Relaxed structures: I4/m Hf5Te4(110) on Fm-3m Cu(100)

2 cells of Hf5Te4(110) on 9 of Cu(100), with [001] along [011]; the film is strained by +4.6% and −3.7% in the plane and +0.0% along its normal. The learned potential PET-MAD placed the film on the substrate, for up to three pairs of terminations. DFT then relaxed up to 6 Å on each side of the interface, with the rest of the substrate held and the rest of the film rigid, and the same atoms of each slab alone.

The interface (63 Cu, 20 Hf and 16 Te atoms), relaxed in r2SCAN+rVV10:
99
Lattice="-7.5718 0 0 -2.5239 -7.5718 0 0 0 38.4" pbc="T T F"
Cu -7.572 -5.049 6.569
Cu -5.048 -5.049 6.569
Cu -2.524 -5.049 6.569
Cu -7.572 -2.525 6.569
Cu -5.048 -2.525 6.569
Cu -2.524 -2.525 6.569
Cu -5.048 -0.001 6.569
Cu -2.524 -0.001 6.569
Cu 0 -0.001 6.569
Cu -8.834 -6.311 8.287
Cu -6.311 -6.311 8.287
Cu -3.787 -6.311 8.287
Cu -6.311 -3.787 8.287
Cu -3.787 -3.787 8.287
Cu -1.263 -3.787 8.287
Cu -6.311 -1.263 8.287
Cu -3.787 -1.263 8.287
Cu -1.263 -1.263 8.287
Cu -7.571 -7.571 10.065
Cu -5.047 -7.571 10.065
Cu -2.523 -7.571 10.065
Cu -7.571 -5.047 10.065
Cu -5.047 -5.047 10.065
Cu -2.523 -5.047 10.065
Cu -7.571 -2.523 10.065
Cu -5.047 -2.523 10.065
Cu -2.523 -2.523 10.065
Cu -8.834 -6.31 11.819
Cu -6.31 -6.31 11.819
Cu -3.786 -6.31 11.819
Cu -6.31 -3.786 11.819
Cu -3.786 -3.786 11.819
Cu -1.262 -3.786 11.819
Cu -6.31 -1.262 11.819
Cu -3.786 -1.262 11.819
Cu -1.262 -1.262 11.819
Cu -10.079 -7.558 13.6
Cu -7.567 -7.56 13.614
Cu -5.058 -7.561 13.603
Cu -7.575 -5.05 13.613
Cu -5.058 -5.04 13.605
Cu -2.509 -5.04 13.603
Cu -7.565 -2.545 13.593
Cu -5.052 -2.53 13.604
Cu -2.525 -2.536 13.592
Cu -1.254 -1.276 15.31
Cu -8.805 -6.292 15.432
Cu -6.327 -6.286 15.423
Cu -3.776 -6.281 15.352
Cu -8.822 -3.814 15.429
Cu -6.327 -3.81 15.426
Cu -3.78 -3.789 15.386
Cu -6.302 -1.258 15.373
Cu -3.794 -1.26 15.375
Cu -5.018 -7.56 17.047
Cu -2.531 -7.553 17.07
Cu -5.052 -2.563 17.107
Cu -7.58 -2.519 17.119
Cu -2.517 -2.523 17.11
Cu -7.551 -7.543 17.212
Cu -5.029 -5.064 17.188
Cu -2.532 -5.047 17.214
Cu -7.562 -5.059 17.386
Te -1.291 -1.09 19.292
Hf -5.87 -6.553 19.412
Hf -9.157 -6.547 19.422
Te -5.104 -1.396 19.456
Te -3.633 -4.591 19.999
Te -7.444 -4.36 20.197
Hf -3.18 -1.927 21.443
Hf -7.064 -1.857 21.483
Hf -7.507 -7.004 21.895
Hf -3.764 -7.013 21.858
Hf -5.474 -4.583 22.278
Hf -1.794 -4.589 22.296
Te -5.094 -1.995 23.602
Te -1.331 -1.995 23.661
Hf -9.434 -7.458 24.293
Hf -5.648 -7.458 24.293
Te -7.463 -5.247 24.409
Te -3.677 -5.247 24.409
Te -6.979 -1.242 26.851
Te -3.193 -1.242 26.851
Hf -7.533 -6.607 26.972
Hf -3.747 -6.607 26.972
Te -5.544 -4.508 27.667
Te -1.758 -4.508 27.667
Hf -5.107 -1.912 28.968
Hf -1.322 -1.912 28.968
Hf -9.433 -7.052 29.341
Hf -5.647 -7.052 29.341
Hf -7.437 -4.619 29.872
Hf -3.651 -4.619 29.872
Te -6.985 -2.062 31.203
Te -3.2 -2.062 31.203
Hf -7.549 -7.494 31.52
Hf -3.764 -7.494 31.52
Te -5.592 -5.37 31.968
Te -1.806 -5.37 31.968

The strained slab of I4/m Hf5Te4(110) alone (20 Hf and 16 Te atoms), relaxed in r2SCAN+rVV10:
36
Lattice="-7.5718 0 0 -2.5239 -7.5718 0 0 0 25.92" pbc="T T F"
Te -5.058 -1.116 6.633
Te -1.272 -1.117 6.633
Hf -9.391 -6.544 7.063
Hf -5.605 -6.544 7.063
Te -7.418 -4.427 7.388
Te -3.632 -4.426 7.388
Hf -7.013 -1.907 8.74
Hf -3.226 -1.907 8.74
Hf -7.5 -6.989 9.242
Hf -3.715 -6.99 9.242
Hf -5.493 -4.545 9.598
Hf -1.708 -4.546 9.598
Te -5.097 -1.975 10.917
Te -1.311 -1.975 10.918
Hf -9.411 -7.442 11.623
Hf -5.625 -7.442 11.623
Te -7.439 -5.231 11.738
Te -3.653 -5.231 11.738
Te -6.955 -1.226 14.181
Te -3.169 -1.226 14.181
Hf -7.51 -6.59 14.302
Hf -3.724 -6.59 14.302
Te -5.521 -4.491 14.997
Te -1.735 -4.491 14.997
Hf -5.084 -1.896 16.298
Hf -1.298 -1.896 16.298
Hf -9.41 -7.036 16.671
Hf -5.624 -7.036 16.671
Hf -7.413 -4.602 17.202
Hf -3.628 -4.602 17.202
Te -6.962 -2.046 18.532
Te -3.176 -2.046 18.532
Hf -7.526 -7.478 18.85
Hf -3.74 -7.478 18.85
Te -9.354 -5.354 19.297
Te -5.568 -5.354 19.297
